Relaxed point defects in La2Ti2O7 (Cmc21)

Each is one defect in a periodic cell, named by the atoms that it adds and removes. Nearby atoms may have rearranged, and its site needn't be the most stable one. Unless it was free, the lattice is the bulk crystal's, which may come from another functional.

Zr in place of one La atom (La15O56Ti16Zr, charge -1), loosely relaxed in HSE06:
88
Lattice="7.8167 0 5.581 -7.8167 0 5.581 1.9542 -12.7968 0" pbc="T T T"
O 1.787 -4.941 0.95
O 0.163 -7.226 0.998
O 0.481 -12.332 1.075
O -1.825 -2.287 1.658
O 1.834 -2.239 1.685
O 0.127 -9.661 1.854
O 3.806 -9.606 1.893
La -1.935 -7.497 2.314
O 3.901 -3.95 2.358
La 1.974 -7.849 2.512
Ti -1.92 -4.114 2.501
Ti 1.904 -4.121 2.501
La 0.002 -1.103 2.658
Ti 0.032 -11.193 2.759
Ti 3.881 -11.164 2.764
La 3.92 -1.505 2.771
O -0.011 -3.847 2.971
O 1.958 -11.458 3.159
O 2.003 -5.595 3.657
O -2.055 -5.509 3.727
O 5.793 -5.548 3.728
O -3.847 -7.795 3.859
O 4.001 -7.589 3.93
O -0.103 -7.568 3.953
O -5.59 -0.286 4.028
O 5.606 -0.283 4.019
O -2.145 -0.239 4.012
O 2.148 -0.242 4.025
O -5.457 -2.927 4.408
O -2.38 -2.901 4.411
O 2.36 -2.93 4.412
O 5.485 -2.924 4.399
O -0.141 -10.415 4.549
O -3.907 -10.504 4.6
O 7.811 -10.502 4.596
O 4.048 -10.396 4.558
La -0.006 -5.37 5.031
La 3.901 -5.117 5.203
O 1.954 -8.764 5.341
La -3.945 -4.996 5.262
O 0.001 -1.421 5.252
Ti -3.876 -8.657 5.402
Ti -0.028 -8.686 5.402
Ti 3.937 -8.637 5.374
Ti 5.869 -1.524 5.45
Ti 7.777 -8.712 5.456
Ti -5.858 -1.53 5.455
Ti -1.954 -1.509 5.462
Ti 1.956 -1.533 5.462
La -2.008 -11.531 5.56
La 5.898 -11.536 5.557
La 1.962 -11.261 5.59
O -5.853 -9.184 5.567
O -1.996 -8.881 5.768
O 5.893 -8.872 5.781
O -3.918 -1.114 5.947
O 3.924 -1.12 5.93
O -4.066 -7.129 6.517
O 0.011 -7.26 6.642
O 3.895 -7.153 6.606
O -1.866 -5.225 6.634
O 1.843 -5.17 6.565
O 6.018 -5.182 6.643
O -4.395 -12.289 6.658
O 0.336 -12.57 6.882
O 3.578 -12.558 6.892
O -1.83 -2.391 7.215
O 1.841 -2.385 7.221
O 0.373 -9.887 7.281
O 3.531 -9.863 7.294
La 1.979 -7.76 7.92
La -2.021 -7.532 7.882
O 3.916 -3.943 7.91
Ti 1.959 -4.192 8.041
O -1.937 -11.464 8.116
O 5.839 -11.463 8.11
Ti -1.934 -4.15 8.074
Ti -0.022 -11.325 8.323
Ti 3.931 -11.306 8.321
La 3.895 -1.504 8.341
La 0.01 -1.285 8.28
O 0.011 -3.921 8.489
O 1.959 -11.686 8.981
O 2.065 -5.613 9.267
O -0.039 -7.684 9.529
La 0.03 -5.399 10.572
O 0.009 -1.461 10.794
Zr 1.964 -11.259 10.98

N in place of one O atom (La16NO55Ti16, charge -1), loosely relaxed in r2SCAN:
88
Lattice="7.8167 0 5.581 -7.8167 0 5.581 1.9542 -12.7968 0" pbc="T T T"
O 0.122 -7.263 0.995
O 1.827 -5.076 0.984
O 0.245 -12.581 1.286
O 3.668 -12.561 1.284
O 0.377 -9.892 1.637
O 3.534 -9.857 1.661
O -1.834 -2.382 1.674
O 1.84 -2.358 1.698
La -1.957 -7.501 2.258
O 3.904 -3.962 2.406
La 1.973 -7.83 2.534
Ti -1.934 -4.151 2.535
Ti 1.941 -4.18 2.513
Ti 0.011 -11.288 2.736
Ti 3.89 -11.267 2.741
La 3.908 -1.479 2.796
La 0 -1.271 2.766
O -0.001 -3.896 2.968
O 1.955 -11.619 3.163
O 2.027 -5.63 3.715
O -3.786 -7.661 3.811
O 4.05 -7.633 3.801
O -2.05 -5.531 3.772
O 5.785 -5.532 3.772
O -0.13 -7.549 3.863
O -5.635 -0.25 4.074
O 2.178 -0.251 4.072
O -2.178 -0.238 4.072
O 5.638 -0.238 4.073
O -5.494 -2.951 4.433
O 2.323 -2.952 4.433
O -2.331 -2.924 4.416
O 5.498 -2.925 4.414
O -3.794 -10.442 4.472
O -0.156 -10.431 4.459
O 4.058 -10.438 4.474
O 7.698 -10.434 4.459
La -0.002 -5.342 5.048
La 7.829 -5.341 5.039
O -5.859 -8.87 5.182
N 1.96 -8.82 5.165
La 3.895 -5.052 5.221
La -3.933 -5.038 5.23
Ti 0.081 -8.654 5.323
Ti -3.888 -8.608 5.325
Ti 3.853 -8.606 5.299
O 0.003 -1.405 5.316
Ti 7.795 -8.658 5.355
Ti -5.843 -1.54 5.519
Ti -1.971 -1.523 5.514
Ti 1.973 -1.543 5.519
Ti 5.849 -1.525 5.514
La -1.964 -11.499 5.574
La 5.861 -11.511 5.567
La -5.858 -11.312 5.584
La 1.962 -11.318 5.584
O -2.021 -8.925 5.803
O 5.914 -8.928 5.803
O -3.908 -1.185 5.942
O 3.91 -1.19 5.939
O -4.018 -7.16 6.528
O 3.853 -7.148 6.533
O 0.071 -7.252 6.583
O -1.857 -5.223 6.65
O 1.837 -5.118 6.571
O 5.983 -5.225 6.653
O 0.24 -12.581 6.863
O 3.673 -12.566 6.864
O 0.34 -9.882 7.218
O 3.571 -9.847 7.241
O -1.836 -2.382 7.256
O 1.84 -2.37 7.272
La -1.963 -7.502 7.828
La 1.976 -7.801 8.017
O 3.903 -3.962 7.975
O -1.956 -11.446 8.108
O 5.863 -11.445 8.104
Ti -1.935 -4.151 8.117
Ti 1.947 -4.191 8.083
Ti 0.013 -11.286 8.311
Ti 3.892 -11.266 8.318
La 0.004 -1.275 8.342
La 3.907 -1.48 8.375
O 0.004 -3.904 8.538
O 1.955 -11.62 8.728
O 2.033 -5.638 9.292
O -0.111 -7.577 9.462
O 0.005 -1.399 10.896

N in place of one O atom (La16NO55Ti16, charge +1), loosely relaxed in r2SCAN:
88
Lattice="7.8167 0 5.581 -7.8167 0 5.581 1.9542 -12.7968 0" pbc="T T T"
O 0.049 -7.258 0.956
O 1.836 -5.209 1.122
O 0.18 -12.575 1.278
O 0.349 -9.879 1.609
O 3.672 -9.877 1.6
O -1.79 -2.39 1.673
O 1.826 -2.4 1.676
La 2.008 -7.664 2.274
La -1.894 -7.476 2.313
O 3.906 -3.951 2.375
Ti 1.971 -4.21 2.615
Ti -1.879 -4.145 2.622
Ti -0.012 -11.252 2.718
Ti 3.892 -11.257 2.747
La 3.909 -1.467 2.802
La 0.01 -1.258 2.779
O 0.02 -3.894 3.048
O 1.959 -11.6 3.052
O -3.811 -7.817 3.657
O 3.933 -7.726 3.712
O -2.041 -5.55 3.839
O 2.093 -5.6 3.815
O 5.749 -5.541 3.83
O 0.084 -7.611 3.922
O 2.125 -0.273 4.072
O -2.153 -0.222 4.078
O 5.654 -0.242 4.075
O -0.108 -10.414 4.434
O 4.036 -10.422 4.442
O 7.708 -10.421 4.448
O 2.332 -2.953 4.439
O -5.499 -2.902 4.437
O -2.328 -2.906 4.404
O 5.531 -2.906 4.405
O -3.801 -10.46 4.469
La 0.037 -5.353 5.115
La 7.84 -5.312 5.09
Ti -3.891 -8.615 5.239
O -5.857 -8.818 5.3
Ti 7.799 -8.661 5.306
Ti 4 -8.559 5.289
O -0.002 -1.408 5.334
Ti -0.011 -8.69 5.409
La -3.906 -4.89 5.372
La 3.94 -4.927 5.381
La 5.846 -11.544 5.535
La 1.928 -11.431 5.509
Ti 1.978 -1.551 5.53
Ti -1.969 -1.505 5.536
Ti 5.863 -1.508 5.537
La -5.873 -11.295 5.635
Ti -5.846 -1.539 5.614
La -1.92 -11.443 5.672
O -1.964 -8.882 5.673
N 2.063 -8.906 5.681
O 5.872 -8.976 5.808
O -3.925 -1.165 5.91
O 3.909 -1.217 5.915
O -3.935 -7.127 6.41
O 4 -7.075 6.471
O -0.014 -7.242 6.597
O -1.835 -5.217 6.707
O 1.85 -5.199 6.716
O 6.051 -5.195 6.73
O -4.118 -12.574 6.802
O 3.714 -12.465 6.822
O 2.869 -9.553 6.768
O 0.232 -12.634 6.877
O 0.065 -9.977 7.135
O -1.858 -2.41 7.245
O 1.842 -2.345 7.29
La -2.007 -7.495 7.841
La 1.973 -7.53 7.93
O 3.927 -3.942 7.952
O 5.818 -11.349 8.076
O -1.966 -11.551 8.164
Ti -1.937 -4.159 8.178
Ti 1.976 -4.14 8.178
Ti 0.019 -11.32 8.332
La 3.978 -1.52 8.366
La -0.052 -1.348 8.356
Ti 3.924 -11.571 8.501
O 0.008 -3.897 8.577
O 1.969 -11.61 8.699
O -0.103 -7.56 9.447
O 2.096 -5.547 9.407
O 2.181 -0.255 9.536
O 0.019 -1.347 10.884

N in place of one O atom (La16NO55Ti16, charge +3, atomic moments summing to 1.5 μB), loosely relaxed in r2SCAN:
88
Lattice="7.8167 0 5.581 -7.8167 0 5.581 1.9542 -12.7968 0" pbc="T T T"
O -0.023 -7.234 0.897
O 1.799 -5.2 1.1
O 0.236 -12.556 1.275
O 0.442 -9.866 1.571
O 3.601 -9.774 1.651
O -1.787 -2.376 1.676
O 1.826 -2.368 1.651
La 1.888 -7.548 2.102
La -1.904 -7.346 2.371
Ti 1.995 -4.177 2.592
Ti 0.06 -11.234 2.684
Ti 3.922 -11.196 2.706
Ti -1.854 -4.084 2.662
La 3.92 -1.455 2.75
La 0.037 -1.231 2.747
O 1.997 -11.583 3.125
O 0.036 -3.887 3.051
O -3.802 -7.675 3.757
O 2.155 -5.597 3.773
O 5.61 -5.609 3.799
O -0.042 -7.562 3.905
O -2.01 -5.495 3.881
O -2.148 -0.205 4.087
O 2.216 -0.235 4.094
O 5.635 -0.247 4.08
O 2.811 -8.158 4.3
O -0.066 -10.393 4.441
O 7.726 -10.403 4.402
O 2.34 -2.952 4.403
O 5.555 -2.959 4.408
O -5.54 -2.91 4.402
O -2.321 -2.897 4.381
O -3.805 -10.402 4.465
O 4.081 -10.381 4.496
N 2.018 -8.675 5.12
La 0.083 -5.32 5.133
La 7.773 -5.249 5.09
O -5.866 -8.74 5.213
Ti -0.195 -8.696 5.342
Ti 7.838 -8.681 5.269
Ti -3.919 -8.605 5.259
O 0.019 -1.346 5.309
La -3.908 -4.905 5.351
La 3.918 -4.849 5.45
La 5.931 -11.668 5.482
La -1.946 -11.561 5.529
La 1.963 -11.48 5.546
La -5.842 -11.343 5.547
Ti 1.992 -1.558 5.519
Ti -5.847 -1.536 5.547
Ti -1.954 -1.516 5.517
Ti 5.879 -1.55 5.518
O -1.989 -8.895 5.711
Ti 4.169 -8.92 5.773
O 5.962 -9.047 5.902
O 3.939 -1.271 5.933
O -3.915 -1.194 5.889
O 3.955 -7.209 6.446
O -3.926 -7.13 6.489
O 0.029 -7.312 6.592
O -1.806 -5.254 6.717
O 1.875 -5.272 6.745
O 3.744 -12.57 6.848
O -4.097 -12.508 6.84
O 6.001 -5.173 6.762
O 0.215 -12.61 6.854
O 0.396 -9.913 7.056
O 3.514 -9.848 7.205
O -1.821 -2.412 7.229
O 1.822 -2.417 7.241
La -1.957 -7.443 7.822
O -3.908 -3.915 7.873
O 3.902 -3.956 7.996
O -1.923 -11.39 8.081
O 5.877 -11.385 8.096
La 1.965 -7.581 8.063
Ti 0.057 -11.26 8.245
Ti -1.95 -4.158 8.168
Ti 1.974 -4.174 8.189
La -0.005 -1.33 8.342
Ti 3.955 -11.409 8.369
La 3.937 -1.486 8.37
O -0.028 -3.945 8.575
O 1.965 -11.629 8.667
O -0.145 -7.575 9.419
O 2.042 -5.59 9.429
O 2.196 -0.184 9.597
O 0.02 -1.331 10.883

N in place of one O atom (La16NO55Ti16, atomic moments summing to 0.7 μB), loosely relaxed in r2SCAN:
88
Lattice="7.8167 0 5.581 -7.8167 0 5.581 1.9542 -12.7968 0" pbc="T T T"
O 0.114 -7.276 0.995
O 1.836 -5.112 0.994
O 0.243 -12.58 1.284
O 3.672 -12.562 1.287
O 0.397 -9.89 1.614
O 3.516 -9.857 1.635
O -1.827 -2.383 1.664
O 1.836 -2.37 1.687
La -1.977 -7.46 2.248
O 3.905 -3.968 2.393
La 1.98 -7.801 2.521
Ti 1.949 -4.186 2.506
Ti -1.937 -4.144 2.533
Ti 0.027 -11.287 2.716
Ti 3.874 -11.264 2.726
La 3.905 -1.482 2.79
La 0.005 -1.276 2.769
O 0.002 -3.909 2.958
O 1.955 -11.623 3.17
O 2.034 -5.64 3.72
O -3.769 -7.68 3.813
O 4.108 -7.649 3.78
O -2.059 -5.522 3.771
O 5.785 -5.523 3.775
O -0.188 -7.547 3.854
O -5.629 -0.251 4.075
O -2.19 -0.225 4.078
O 2.193 -0.239 4.078
O 5.631 -0.23 4.075
O -5.497 -2.965 4.431
O -2.316 -2.919 4.401
O 2.316 -2.947 4.422
O 5.495 -2.922 4.401
O -3.778 -10.445 4.482
O -0.111 -10.421 4.46
O 4.008 -10.421 4.48
O 7.686 -10.431 4.465
La 0.003 -5.315 5.039
La 7.83 -5.337 5.044
N 1.957 -8.789 5.083
La -3.929 -5.03 5.235
La 3.887 -5.005 5.229
Ti -0.06 -8.653 5.302
Ti -3.903 -8.62 5.327
Ti 3.968 -8.602 5.281
O 0.004 -1.377 5.317
Ti 7.807 -8.663 5.353
Ti -5.844 -1.553 5.515
Ti -1.971 -1.523 5.511
Ti 1.973 -1.54 5.52
Ti 5.85 -1.528 5.508
La -1.956 -11.54 5.562
La 5.851 -11.537 5.555
La -5.858 -11.331 5.569
La 1.958 -11.324 5.626
O -1.978 -8.916 5.79
O 5.884 -8.916 5.788
O -3.911 -1.198 5.938
O 3.913 -1.195 5.936
O 0.163 -7.284 6.543
O -4.004 -7.177 6.523
O 3.768 -7.182 6.501
O 1.829 -5.07 6.547
O -1.833 -5.242 6.66
O 5.963 -5.239 6.654
O 0.225 -12.581 6.864
O 3.687 -12.561 6.861
O 0.351 -9.889 7.217
O 3.56 -9.853 7.244
O -1.832 -2.386 7.247
O 1.84 -2.362 7.272
La -1.941 -7.465 7.83
O 3.904 -3.96 7.965
O -1.967 -11.422 8.109
O 5.873 -11.425 8.103
La 1.975 -7.876 8.106
Ti 1.947 -4.192 8.083
Ti -1.925 -4.145 8.118
Ti 0 -11.285 8.314
Ti 3.904 -11.266 8.32
La 0.005 -1.274 8.339
La 3.909 -1.481 8.37
O 0.004 -3.901 8.546
O 1.956 -11.613 8.719
O 2.036 -5.649 9.284
O -0.122 -7.581 9.462
O 1.959 -8.856 10.704
O 0.005 -1.389 10.887

N in place of one O atom (La16NO55Ti16, charge +2, atomic moments summing to 0.7 μB), loosely relaxed in r2SCAN:
88
Lattice="7.8167 0 5.581 -7.8167 0 5.581 1.9542 -12.7968 0" pbc="T T T"
O 0.196 -7.208 0.988
O 0.186 -12.577 1.32
O 0.346 -9.869 1.601
O 3.554 -9.85 1.644
O -1.873 -2.394 1.629
O 1.851 -2.147 1.913
La -1.933 -7.489 2.265
Ti -1.952 -4.126 2.491
O 3.911 -3.946 2.534
La 1.957 -7.951 2.584
Ti -0.003 -11.264 2.738
Ti 1.934 -3.984 2.653
Ti 3.896 -11.24 2.774
La 3.967 -1.43 2.837
O -0.01 -3.884 2.876
La -0.09 -1.271 2.869
O 1.969 -11.588 3.111
O 1.967 -5.653 3.512
O -1.956 -5.554 3.702
O 5.828 -5.542 3.695
O -3.757 -7.629 3.877
O -0.119 -7.587 3.908
O 4.023 -7.568 3.897
O -2.178 -0.169 4.101
O 2.153 -0.22 4.079
O 5.69 -0.178 4.095
O -2.145 -2.847 4.331
O 4.044 -10.39 4.449
O 7.672 -10.391 4.448
O 2.215 -2.975 4.427
O 5.612 -2.888 4.352
O -3.788 -10.488 4.49
O -0.103 -10.392 4.452
La -3.875 -5.299 5.016
La 0.016 -5.339 5.016
La 3.895 -5.192 5.041
O 1.967 -8.842 5.171
O -5.752 -3.358 5.29
Ti -3.918 -8.657 5.357
Ti -0.018 -8.654 5.384
Ti 3.919 -8.599 5.374
Ti 7.804 -8.637 5.359
O 0.015 -1.319 5.384
Ti -1.996 -1.512 5.526
Ti 1.964 -1.509 5.535
Ti 5.875 -1.525 5.496
La -1.912 -11.493 5.563
La 5.862 -11.511 5.553
La -5.918 -11.316 5.568
La 1.959 -11.336 5.579
Ti -5.895 -1.304 5.739
O -1.965 -8.909 5.785
O 5.874 -8.87 5.787
O 3.913 -1.196 5.847
O -3.919 -1.222 5.916
N -5.888 -4.315 6.225
O -4.09 -7.211 6.549
O 1.915 -5.116 6.452
O 0.101 -7.257 6.6
O 3.809 -7.201 6.582
O -1.893 -5.243 6.595
O 5.884 -5.21 6.611
O -4.099 -12.497 6.752
O 0.209 -12.57 6.881
O 3.723 -12.565 6.863
O 0.36 -9.89 7.182
O 3.559 -9.864 7.206
O -1.834 -2.384 7.228
O 1.899 -2.383 7.296
La -1.989 -7.501 7.848
Ti 1.933 -4.252 7.974
Ti -1.945 -4.135 8.036
O -1.961 -11.445 8.109
O 5.855 -11.422 8.13
La 1.954 -7.884 8.115
Ti 0.015 -11.281 8.319
Ti 3.883 -11.257 8.309
O 3.853 -3.927 8.28
La 3.953 -1.397 8.289
La 0.02 -1.278 8.327
O 0.043 -3.898 8.464
O 1.971 -11.603 8.704
O 1.97 -5.691 9.212
O -0.149 -7.587 9.463
O 2.158 -0.467 9.614
La -0.033 -5.335 10.554
O 1.956 -8.879 10.686
O 0.017 -1.35 10.951

One interstitial F atom (FLa16O56Ti16, charge -1), loosely relaxed in r2SCAN:
89
Lattice="7.8167 0 5.581 -7.8167 0 5.581 1.9542 -12.7968 0" pbc="T T T"
O 0.12 -7.279 1.026
O 1.828 -5.107 1.011
O 0.237 -12.572 1.307
O 3.704 -12.557 1.308
O 0.382 -9.889 1.637
O 3.516 -9.846 1.666
O -1.819 -2.375 1.673
O 1.819 -2.377 1.686
La -1.973 -7.476 2.28
O 3.889 -3.963 2.38
Ti 1.965 -4.194 2.537
La 1.969 -7.844 2.552
Ti -1.901 -4.132 2.567
Ti 0.026 -11.289 2.749
La 0.023 -1.24 2.738
Ti 3.911 -11.257 2.755
La 3.892 -1.473 2.792
O -0.018 -3.922 2.928
O 1.968 -11.605 3.15
O 2.053 -5.636 3.742
O 4.037 -7.675 3.84
O -2.072 -5.52 3.792
O 5.757 -5.508 3.809
O -3.77 -7.685 3.851
O -0.149 -7.647 3.895
O -5.628 -0.251 4.094
O -2.19 -0.285 4.097
O 2.26 -0.193 4.085
O 5.629 -0.216 4.095
O -2.474 -2.903 4.311
O -5.517 -2.967 4.415
O 2.293 -2.9 4.413
O 5.478 -2.922 4.441
O -0.109 -10.456 4.498
O -3.769 -10.449 4.518
O 4.042 -10.413 4.498
O 7.697 -10.42 4.487
La 0.023 -5.38 5.076
La 7.827 -5.313 5.072
O -5.855 -8.856 5.156
O 1.968 -8.826 5.165
O 0.043 -1.038 5.247
La -3.938 -5.05 5.298
La 3.89 -4.982 5.317
Ti -0.052 -8.696 5.392
Ti 7.795 -8.661 5.368
Ti -3.91 -8.64 5.354
Ti 3.897 -8.611 5.35
La -1.931 -11.617 5.546
Ti -1.846 -1.676 5.51
Ti -5.803 -1.567 5.529
Ti 1.966 -1.51 5.534
Ti 5.844 -1.521 5.527
La 5.859 -11.532 5.566
La -5.847 -11.331 5.593
La 1.97 -11.342 5.596
F -0.43 -3.263 5.723
O -1.952 -8.927 5.816
O 5.874 -8.894 5.792
O -3.903 -1.246 5.927
O 3.905 -1.186 5.947
O 0.092 -7.305 6.616
O -4.026 -7.197 6.561
O 3.82 -7.163 6.557
O 1.834 -5.167 6.623
O -1.894 -5.309 6.724
O 5.978 -5.241 6.681
O 0.215 -12.557 6.903
O 3.731 -12.53 6.9
O 0.411 -9.876 7.216
O 3.554 -9.832 7.255
O 1.813 -2.352 7.265
O -1.91 -2.308 7.362
La -1.987 -7.484 7.885
O 3.876 -3.962 7.87
O -1.944 -11.362 8.094
O 5.883 -11.401 8.137
La 1.978 -7.791 8.097
Ti 1.97 -4.185 8.099
Ti -1.912 -4.145 8.129
Ti 0.019 -11.282 8.314
Ti 3.9 -11.253 8.338
La 3.913 -1.479 8.384
La 0.011 -1.271 8.375
O -0.022 -3.896 8.582
O 1.971 -11.612 8.746
O 2.045 -5.63 9.325
O -0.12 -7.556 9.493
O -0.001 -1.367 10.898

One interstitial F atom (FLa16O56Ti16, charge +1), loosely relaxed in r2SCAN:
89
Lattice="7.8167 0 5.581 -7.8167 0 5.581 1.9542 -12.7968 0" pbc="T T T"
O 0.117 -7.216 1.02
O 1.883 -5.062 0.963
O 0.17 -12.528 1.365
O 3.573 -9.86 1.671
O 0.386 -9.836 1.661
O -1.809 -2.344 1.686
O 1.875 -2.306 1.756
La -1.939 -7.451 2.293
La 1.977 -7.79 2.537
Ti 1.954 -4.166 2.485
Ti -1.927 -4.118 2.522
O 3.912 -3.941 2.545
Ti 0.026 -11.226 2.777
Ti 3.928 -11.248 2.796
La 0.025 -1.274 2.823
O 0.024 -3.865 2.935
La 3.929 -1.494 2.952
O 1.976 -11.609 3.161
O 2.007 -5.619 3.696
O 5.827 -5.508 3.744
O -1.977 -5.505 3.755
O -3.762 -7.579 3.9
O 4.045 -7.566 3.891
O -0.102 -7.53 3.919
O 2.195 -0.207 4.116
O 5.625 -0.169 4.12
O -5.554 -0.263 4.152
O -2.214 -0.161 4.19
O 5.646 -2.854 4.423
O -2.162 -2.816 4.415
O -3.782 -10.406 4.53
O -0.079 -10.362 4.505
O 4.052 -10.379 4.49
O 7.707 -10.382 4.505
O 2.313 -2.905 4.492
O -4.876 -2.819 4.847
La 7.848 -5.255 5.032
La 0.03 -5.259 5.059
La 3.908 -5.084 5.125
O -5.846 -8.804 5.193
O 1.981 -8.798 5.21
La -3.901 -5.195 5.16
Ti -3.896 -8.602 5.368
Ti 0.02 -8.594 5.383
Ti 3.938 -8.567 5.371
Ti 7.815 -8.605 5.372
O 0.048 -1.334 5.37
La 5.877 -11.468 5.607
La -1.917 -11.387 5.601
La -5.868 -11.272 5.647
La 1.986 -11.274 5.62
Ti -1.808 -1.467 5.56
Ti 2.034 -1.506 5.593
Ti 5.863 -1.464 5.563
Ti -5.951 -1.377 5.641
O -1.933 -8.874 5.798
O 5.876 -8.866 5.802
O 3.932 -1.168 5.934
F -3.838 -1.031 6.109
O 1.914 -5.088 6.506
O -4.001 -7.197 6.601
O 0.122 -7.22 6.621
O 3.835 -7.159 6.588
O -1.904 -5.249 6.614
O 5.955 -5.192 6.644
O -4.085 -12.559 6.854
O 0.301 -12.544 6.917
O 3.712 -12.523 6.923
O 0.386 -9.862 7.242
O 3.549 -9.829 7.256
O -1.868 -2.335 7.272
O 1.889 -2.329 7.328
La -1.946 -7.484 7.887
Ti 1.945 -4.198 8.021
O -1.933 -11.393 8.13
La 1.983 -7.815 8.113
Ti -1.929 -4.146 8.055
O 3.909 -3.921 8.118
O 5.87 -11.341 8.172
O -0.019 -3.953 8.328
Ti 0.042 -11.268 8.36
Ti 3.901 -11.23 8.356
La 3.976 -1.432 8.406
La 0.025 -1.273 8.399
O 1.986 -11.609 8.796
O 2.015 -5.629 9.251
O -0.104 -7.543 9.487
O 1.552 -3.014 10.009
O -0.027 -1.159 10.998

One interstitial F atom (FLa16O56Ti16, charge +3), loosely relaxed in r2SCAN:
89
Lattice="7.8167 0 5.581 -7.8167 0 5.581 1.9542 -12.7968 0" pbc="T T T"
O 0.005 -1.047 0.157
O 1.599 -7.129 0.417
O 0.205 -7.087 0.859
F 2.082 -4.821 0.981
O 0.334 -9.779 1.623
O 3.55 -9.824 1.609
O -1.937 -2.358 1.681
O 1.93 -2.292 1.726
La -1.961 -7.474 2.418
Ti -1.885 -4.123 2.53
O 0.028 -3.985 2.547
Ti -0.015 -11.209 2.723
Ti 3.914 -11.23 2.735
O -1.986 -11.222 2.826
La 2.041 -7.959 2.754
Ti 1.991 -3.997 2.774
O 1.955 -11.66 2.874
O 3.91 -3.771 2.949
La -0.028 -1.371 2.855
O 1.977 -5.622 3.666
O -1.908 -5.529 3.787
O 5.938 -5.475 3.78
O -3.782 -7.553 3.931
O -0.08 -7.601 3.883
O 4.066 -7.57 3.984
O -2.109 -0.206 4.044
O 2.094 -0.225 4.049
O 1.645 -2.957 4.41
O -1.652 -2.903 4.399
O 6.237 -2.885 4.426
O 0.026 -10.384 4.478
O 3.892 -10.398 4.491
O 7.919 -10.417 4.52
O -4.072 -10.317 4.492
La -3.889 -5.267 5.034
La 3.97 -5.306 5.13
La 7.811 -4.786 5.091
O 1.963 -8.721 5.243
La 0.007 -5.087 5.206
Ti 7.599 -8.772 5.281
O -5.954 -8.427 5.348
La 5.836 -11.583 5.438
La -1.958 -11.506 5.387
Ti -3.757 -8.626 5.43
Ti 0.027 -8.604 5.385
Ti 3.885 -8.661 5.456
Ti -5.863 -1.506 5.542
Ti -1.941 -1.507 5.499
Ti 1.934 -1.483 5.537
Ti 5.869 -1.484 5.519
La 1.945 -11.366 5.627
O -3.91 -1.459 5.59
O 3.902 -1.438 5.614
La -5.841 -11.437 5.721
O -1.937 -8.936 5.714
O 0.006 -1.064 5.664
O 5.844 -8.969 5.812
O -3.936 -7.219 6.626
O 0.059 -7.15 6.569
O -2.049 -5.154 6.648
O 2.048 -5.142 6.566
O 3.879 -7.237 6.656
O 5.878 -5.249 6.671
O -3.727 -12.491 6.844
O -0.175 -12.482 6.819
O 4.044 -12.532 6.834
O 7.664 -12.507 6.851
O 0.376 -9.817 7.201
O 3.51 -9.848 7.199
O -1.928 -2.305 7.272
O 1.936 -2.342 7.26
La -1.94 -7.398 7.899
La 1.926 -7.711 8.054
Ti 1.986 -4.163 8.054
Ti -1.931 -4.076 8.101
O 0.005 -3.977 8.087
La -3.894 -1.228 8.209
Ti 0.025 -11.247 8.263
Ti 3.853 -11.245 8.315
La 3.907 -1.32 8.262
O 1.938 -11.724 8.437
O -1.938 -11.252 8.439
O 3.906 -3.86 8.443
La 0.019 -1.406 8.441
O 1.889 -5.578 9.301
O -0.187 -7.762 9.408
O -2.096 -0.213 9.64
O 2.091 -0.181 9.654
O 1.617 -2.888 9.998

One interstitial F atom (FLa16O56Ti16, atomic moments summing to 0.9 μB), loosely relaxed in r2SCAN:
89
Lattice="7.8167 0 5.581 -7.8167 0 5.581 1.9542 -12.7968 0" pbc="T T T"
O 0.117 -7.28 1.023
O 1.818 -5.116 1.018
O 0.234 -12.58 1.311
O 3.711 -12.563 1.306
O 0.382 -9.89 1.634
O 3.523 -9.841 1.654
O -1.821 -2.382 1.668
O 1.835 -2.382 1.681
La -1.96 -7.475 2.291
O 3.89 -3.953 2.373
La 1.963 -7.837 2.545
Ti 1.927 -4.197 2.538
Ti -1.913 -4.142 2.571
Ti 0.025 -11.282 2.744
Ti 3.913 -11.243 2.745
La 0.025 -1.242 2.715
La 3.892 -1.472 2.793
O -0.015 -3.919 2.938
O 1.976 -11.605 3.148
O -3.775 -7.674 3.845
O 4.036 -7.684 3.829
O 2.059 -5.625 3.75
O -2.074 -5.517 3.804
O 5.739 -5.503 3.81
O -0.14 -7.626 3.904
O -5.626 -0.25 4.086
O -2.18 -0.286 4.105
O 2.265 -0.195 4.076
O 5.631 -0.214 4.092
O -2.48 -2.899 4.314
O -5.517 -2.965 4.405
O 2.292 -2.906 4.409
O 5.484 -2.922 4.435
O -0.105 -10.456 4.493
O -3.774 -10.448 4.509
O 4.042 -10.425 4.494
O 7.699 -10.419 4.477
O -5.857 -8.857 5.148
La 0.008 -5.365 5.096
La 7.819 -5.316 5.086
O 1.966 -8.836 5.166
O 0.059 -1.038 5.228
Ti -3.908 -8.634 5.343
Ti 3.893 -8.609 5.343
La -3.94 -5.061 5.301
La 3.89 -4.979 5.339
Ti -0.047 -8.691 5.386
Ti 7.793 -8.656 5.367
La -1.934 -11.593 5.55
Ti -1.848 -1.675 5.502
Ti -5.806 -1.566 5.515
Ti 1.967 -1.535 5.545
Ti 5.848 -1.524 5.522
La 5.869 -11.52 5.579
La -5.852 -11.329 5.594
La 1.973 -11.339 5.603
O -1.953 -8.927 5.807
O 5.871 -8.897 5.792
F -0.442 -3.239 5.756
O -3.902 -1.242 5.923
O 3.905 -1.195 5.936
O 0.096 -7.306 6.613
O -4.025 -7.2 6.559
O 3.825 -7.169 6.554
O 1.832 -5.169 6.63
O -1.896 -5.305 6.73
O 5.975 -5.244 6.688
O 0.217 -12.585 6.903
O 3.737 -12.545 6.896
O 0.402 -9.897 7.204
O 3.561 -9.836 7.247
O 1.818 -2.356 7.264
O -1.923 -2.29 7.374
La -1.977 -7.487 7.878
O 3.878 -3.963 7.873
O -1.945 -11.371 8.098
O 5.886 -11.41 8.145
La 1.97 -7.788 8.096
Ti 1.968 -4.191 8.107
Ti -1.896 -4.149 8.139
Ti 0.016 -11.283 8.321
Ti 3.9 -11.252 8.335
La 3.919 -1.474 8.377
La 0.017 -1.269 8.394
O -0.021 -3.893 8.589
O 1.971 -11.613 8.743
O 2.04 -5.627 9.331
O -0.123 -7.547 9.497
O 0.005 -1.367 10.911
